Relaxed structures from a DFT study of cyclo[C(CH2CH3)CH2CH2CH2CH2] adsorbed on Al/Co-terminated CoAl(110)

They can include metastable forms and reference structures, such as a clean host or a free molecule. Learned potentials proposed many of the starting structures, and made any amorphous part.

A slab (Al32C7Co32H13), relaxed in rev-vdW-DF2 with the first 32 atoms held:
84
Lattice="9.8332 0 0 -3.2777 9.2708 0 0 0 25" pbc="T T F"
Al 0 0 6
Co 2.458 0 6
Al 4.917 0 6
Co 7.375 0 6
Co -0.819 2.318 6
Al 1.639 2.318 6
Co 4.097 2.318 6
Al 6.555 2.318 6
Al -1.639 4.635 6
Co 0.819 4.635 6
Al 3.278 4.635 6
Co 5.736 4.635 6
Co -2.458 6.953 6
Al 0 6.953 6
Co 2.458 6.953 6
Al 4.917 6.953 6
Co 0.819 1.159 8.007
Al 3.278 1.159 8.007
Co 5.736 1.159 8.007
Al 8.194 1.159 8.007
Al 0 3.477 8.007
Co 2.458 3.477 8.007
Al 4.917 3.477 8.007
Co 7.375 3.477 8.007
Co -0.819 5.794 8.007
Al 1.639 5.794 8.007
Co 4.097 5.794 8.007
Al 6.555 5.794 8.007
Al -1.639 8.112 8.007
Co 0.819 8.112 8.007
Al 3.278 8.112 8.007
Co 5.736 8.112 8.007
Al 4.917 0.001 10.038
Co 7.37 0.002 9.995
Al 9.826 0.003 10.015
Al 1.64 2.314 10.006
Co 4.102 2.314 9.989
Al 6.557 2.319 10.024
Co 9.008 2.324 10
Co 0.811 4.638 9.989
Al 3.284 4.633 10.011
Co 5.744 4.633 9.996
Co -2.449 6.942 9.986
Co 2.449 6.962 9.999
Al 4.914 6.957 10.008
Co -0.812 9.264 10.001
Al -1.632 4.641 10.058
Al -0.007 6.944 10.053
Co 0.826 1.173 11.937
Co 2.452 3.461 11.92
Co 4.107 5.806 11.932
Co 5.721 8.105 11.933
Co 5.744 1.174 11.952
Co 7.365 3.469 11.981
Al 1.669 5.766 12.049
Co 0.815 8.101 12.001
Al 8.204 1.146 12.132
Al 3.283 1.17 12.115
Al 0.002 3.482 12.1
Al 4.897 3.485 12.12
Co -0.787 5.822 12.136
Al 6.557 5.809 12.081
Al -1.689 8.128 12.054
Al 3.281 8.12 12.134
H 0.676 7.863 13.875
H 7.451 3.785 14.08
C -0.524 6.006 14.221
H 1.566 5.284 14.299
H 7.179 6.325 14.571
C -0.097 7.445 14.602
H -0.941 8.155 14.602
H 0.427 4.118 14.946
C 0.623 5.2 14.88
C -1.839 5.707 14.991
C 7.55 4.256 15.092
H 6.563 4.173 15.572
H 8.26 3.632 15.655
H -1.727 6.08 16.031
C 0.614 7.375 15.985
H 1.554 7.946 15.961
C 0.872 5.871 16.243
H 1.891 5.678 16.608
H -0.011 7.825 16.769
H 0.177 5.476 17

A slab (Al32C7Co32H13), relaxed in rev-vdW-DF2 with the first 32 atoms held:
84
Lattice="9.8332 0 0 -3.2777 9.2708 0 0 0 25" pbc="T T F"
Al 0 0 6
Co 2.458 0 6
Al 4.917 0 6
Co 7.375 0 6
Co -0.819 2.318 6
Al 1.639 2.318 6
Co 4.097 2.318 6
Al 6.555 2.318 6
Al -1.639 4.635 6
Co 0.819 4.635 6
Al 3.278 4.635 6
Co 5.736 4.635 6
Co -2.458 6.953 6
Al 0 6.953 6
Co 2.458 6.953 6
Al 4.917 6.953 6
Co 0.819 1.159 8.007
Al 3.278 1.159 8.007
Co 5.736 1.159 8.007
Al 8.194 1.159 8.007
Al 0 3.477 8.007
Co 2.458 3.477 8.007
Al 4.917 3.477 8.007
Co 7.375 3.477 8.007
Co -0.819 5.794 8.007
Al 1.639 5.794 8.007
Co 4.097 5.794 8.007
Al 6.555 5.794 8.007
Al -1.639 8.112 8.007
Co 0.819 8.112 8.007
Al 3.278 8.112 8.007
Co 5.736 8.112 8.007
Co 2.466 0 9.996
Al 4.919 0.008 10.043
Co 7.349 0.012 10.025
Al 1.628 2.319 10.001
Co 4.11 2.301 10.022
Co 8.994 2.319 10.004
Al -1.634 4.64 10.03
Co 0.817 4.645 9.982
Al 3.273 4.644 10.006
Co 5.753 4.621 10
Al 4.927 6.945 10.004
Co -2.451 6.951 9.995
Al 0.005 6.958 10
Co 2.459 6.963 9.992
Al -3.27 9.266 10.014
Al 6.544 2.305 10.057
Co 0.813 1.176 11.937
Co 2.441 3.479 11.914
Co -0.783 5.843 11.938
Co 4.114 5.791 11.931
Co 5.743 8.092 11.931
Co 7.366 3.475 11.989
Co 0.81 8.1 11.96
Al 8.232 1.102 12.077
Al 3.231 1.174 12.08
Al 0.022 3.498 12.074
Al 4.864 3.513 12.055
Al 1.666 5.789 12.149
Al 6.568 5.808 12.121
Al 3.32 8.052 12.065
Al -1.651 8.133 12.161
Co 5.762 1.226 12.304
H 1.859 9.022 12.843
H 7.451 3.529 13.786
C 5.129 1.883 14.185
C 6.524 1.563 14.285
H 4.843 2.946 14.275
H 8.548 2.328 14.553
C 7.508 2.692 14.563
H 3.338 0.646 14.717
H 1.758 8.208 14.737
H 4.095 8.839 14.768
C 4.32 0.967 15.105
C 6.681 0.324 15.177
C 1.978 9.051 15.409
C 7.237 3.435 15.879
H 6.239 3.899 15.873
H 4.113 1.544 16.025
H 7.983 4.231 16.023
H 7.125 0.65 16.136
H 1.841 8.678 16.433
H 7.296 2.754 16.741

A slab (Al32C7Co32H13), relaxed in rev-vdW-DF2 with the first 32 atoms held:
84
Lattice="9.8332 0 0 -3.2777 9.2708 0 0 0 25" pbc="T T F"
Al 0 0 6
Co 2.458 0 6
Al 4.917 0 6
Co 7.375 0 6
Co -0.819 2.318 6
Al 1.639 2.318 6
Co 4.097 2.318 6
Al 6.555 2.318 6
Al -1.639 4.635 6
Co 0.819 4.635 6
Al 3.278 4.635 6
Co 5.736 4.635 6
Co -2.458 6.953 6
Al 0 6.953 6
Co 2.458 6.953 6
Al 4.917 6.953 6
Co 0.819 1.159 8.007
Al 3.278 1.159 8.007
Co 5.736 1.159 8.007
Al 8.194 1.159 8.007
Al 0 3.477 8.007
Co 2.458 3.477 8.007
Al 4.917 3.477 8.007
Co 7.375 3.477 8.007
Co -0.819 5.794 8.007
Al 1.639 5.794 8.007
Co 4.097 5.794 8.007
Al 6.555 5.794 8.007
Al -1.639 8.112 8.007
Co 0.819 8.112 8.007
Al 3.278 8.112 8.007
Co 5.736 8.112 8.007
Al 0.002 0 10.038
Co 2.453 0.003 9.989
Al 4.911 0.006 10.011
Co -0.814 2.314 9.993
Al 1.641 2.32 10.026
Co 4.093 2.326 9.997
Al 6.56 2.317 10.008
Al -1.632 4.629 10.014
Co 0.828 4.631 9.998
Co 5.723 4.641 9.986
Co 2.461 6.947 9.987
Al -0.004 6.954 10.006
Co 7.365 6.957 10.001
Co 4.111 9.264 9.999
Al 3.282 4.645 10.061
Al 4.909 6.942 10.053
Co 5.746 1.173 11.934
Co 7.375 3.458 11.935
Co -0.806 5.803 11.935
Co 0.809 8.101 11.925
Co 0.833 1.171 11.952
Co 2.459 3.466 11.986
Al 6.593 5.748 12.049
Al 3.237 8.135 12.041
Co 5.727 8.097 12.002
Al 3.295 1.142 12.12
Al 8.204 1.164 12.125
Al -0.014 3.482 12.132
Al 4.933 3.485 12.082
Al 1.642 5.797 12.091
Co 4.105 5.845 12.145
Al -1.629 8.118 12.114
H 5.618 7.864 13.784
H 2.784 3.596 14.007
C 4.118 6.217 14.251
H 2.108 7.285 14.287
H 5.146 4.323 14.645
C 5.375 7.067 14.576
H 6.292 6.462 14.68
H 3.563 9.136 14.801
C 2.964 7.036 14.944
C 3.056 3.944 15.039
C 4.26 4.873 15.011
H 2.152 4.421 15.446
C 3.589 8.311 15.538
H 3.265 3.035 15.622
H 2.529 6.432 15.759
C 5.041 7.917 15.81
H 5.721 8.774 15.931
H 4.491 5.12 16.071
H 3.052 8.663 16.43
H 5.115 7.294 16.718

A slab (Al32C7Co32H13), relaxed in rev-vdW-DF2 with the first 32 atoms held:
84
Lattice="9.8332 0 0 -3.2777 9.2708 0 0 0 25" pbc="T T F"
Al 0 0 6
Co 2.458 0 6
Al 4.917 0 6
Co 7.375 0 6
Co -0.819 2.318 6
Al 1.639 2.318 6
Co 4.097 2.318 6
Al 6.555 2.318 6
Al -1.639 4.635 6
Co 0.819 4.635 6
Al 3.278 4.635 6
Co 5.736 4.635 6
Co -2.458 6.953 6
Al 0 6.953 6
Co 2.458 6.953 6
Al 4.917 6.953 6
Co 0.819 1.159 8.007
Al 3.278 1.159 8.007
Co 5.736 1.159 8.007
Al 8.194 1.159 8.007
Al 0 3.477 8.007
Co 2.458 3.477 8.007
Al 4.917 3.477 8.007
Co 7.375 3.477 8.007
Co -0.819 5.794 8.007
Al 1.639 5.794 8.007
Co 4.097 5.794 8.007
Al 6.555 5.794 8.007
Al -1.639 8.112 8.007
Co 0.819 8.112 8.007
Al 3.278 8.112 8.007
Co 5.736 8.112 8.007
Co 2.47 0.003 9.992
Al 4.924 0.004 10.047
Co 7.355 0.004 10.016
Al 1.628 2.326 9.998
Co 4.119 2.296 10.021
Co 8.991 2.333 9.999
Al -1.639 4.639 10.04
Co 0.813 4.644 9.992
Al 3.27 4.642 10.011
Co 5.749 4.616 10.003
Al 4.921 6.943 10.001
Co -2.449 6.953 9.985
Al 0.003 6.96 10.006
Co 2.454 6.962 9.998
Al -3.267 9.269 10.002
Al 6.55 2.303 10.066
Co 0.812 1.176 11.922
Co 2.444 3.474 11.924
Co -0.786 5.843 11.944
Co 4.114 5.792 11.934
Co 5.744 8.099 11.912
Al 8.255 1.127 12.03
Co 7.363 3.464 12.043
Co 0.817 8.106 11.973
Al 3.199 1.179 12.06
Al 0.019 3.493 12.103
Al 4.858 3.491 12.051
Al 6.564 5.824 12.072
Al 3.306 8.07 12.083
Al 1.663 5.789 12.165
Al -1.651 8.137 12.153
Co 5.802 1.184 12.349
H 4.522 0.153 12.865
H 7.302 3.902 13.727
C 5.943 2.126 14.292
C 6.258 0.73 14.358
H 3.737 2.535 14.473
H 8.468 0.691 14.566
C 7.048 3.152 14.568
H 4.719 4.755 14.621
H 5.417 0.111 14.691
H 8.006 2.697 14.845
H 4.403 8.398 14.753
C 7.555 0.205 14.943
C 4.677 2.622 15.043
C 4.98 4.066 15.447
H 6.941 5.08 15.645
C 6.494 4.074 15.675
H 4.559 1.993 15.945
H 7.528 0.351 16.041
H 4.407 4.388 16.329
H 6.735 3.63 16.657

A slab (Al32C7Co32H13), relaxed in rev-vdW-DF2 with the first 32 atoms held:
84
Lattice="9.8332 0 0 -3.2777 9.2708 0 0 0 25" pbc="T T F"
Al 0 0 6
Co 2.458 0 6
Al 4.917 0 6
Co 7.375 0 6
Co -0.819 2.318 6
Al 1.639 2.318 6
Co 4.097 2.318 6
Al 6.555 2.318 6
Al -1.639 4.635 6
Co 0.819 4.635 6
Al 3.278 4.635 6
Co 5.736 4.635 6
Co -2.458 6.953 6
Al 0 6.953 6
Co 2.458 6.953 6
Al 4.917 6.953 6
Co 0.819 1.159 8.007
Al 3.278 1.159 8.007
Co 5.736 1.159 8.007
Al 8.194 1.159 8.007
Al 0 3.477 8.007
Co 2.458 3.477 8.007
Al 4.917 3.477 8.007
Co 7.375 3.477 8.007
Co -0.819 5.794 8.007
Al 1.639 5.794 8.007
Co 4.097 5.794 8.007
Al 6.555 5.794 8.007
Al -1.639 8.112 8.007
Co 0.819 8.112 8.007
Al 3.278 8.112 8.007
Co 5.736 8.112 8.007
Al 4.919 0.003 10.021
Co 7.37 0.006 9.996
Al 1.647 2.316 10.013
Co 4.105 2.317 9.997
Co 9.007 2.321 9.987
Co 0.808 4.645 10.002
Al 3.275 4.638 10.008
Co 5.744 4.623 9.986
Co -2.449 6.944 10.001
Al 0.001 6.956 10.039
Co 2.453 6.956 9.994
Al 4.908 6.957 10.014
Al -3.275 9.268 10.004
Co -0.814 9.269 9.989
Al 6.562 2.325 10.062
Al 8.187 4.623 10.055
Co 0.813 1.144 11.922
Co 2.472 3.491 11.936
Co 4.081 5.783 11.933
Co 5.744 8.129 11.933
Co 5.72 1.148 11.977
Co -0.825 5.776 12.005
Al 6.498 5.814 12.04
Co 0.832 8.135 11.951
Al 3.259 1.171 12.131
Al 8.192 1.167 12.085
Al 0.038 3.441 12.059
Al 4.925 3.483 12.095
Al 1.641 5.804 12.129
Al -1.631 8.125 12.106
Al 3.29 8.099 12.128
Co 7.42 3.513 12.153
H -0.864 5.55 13.767
H 5.879 1.504 14.206
C 7.721 3.751 14.263
H -0.248 2.479 14.406
H 7.28 5.873 14.367
H 8.026 0.644 14.543
C -1.679 5.211 14.509
H 5.509 3.917 14.608
C 8.656 2.724 14.955
C 6.412 3.445 15.032
C 6.337 1.924 15.137
C 7.807 1.468 15.249
H -0.844 3.147 15.92
C -1.034 5.591 15.852
H -0.925 6.684 15.906
H 5.705 1.58 15.969
H -0.035 5.148 15.968
H 6.514 3.856 16.06
H 8.043 1.065 16.245
H -1.659 5.269 16.698
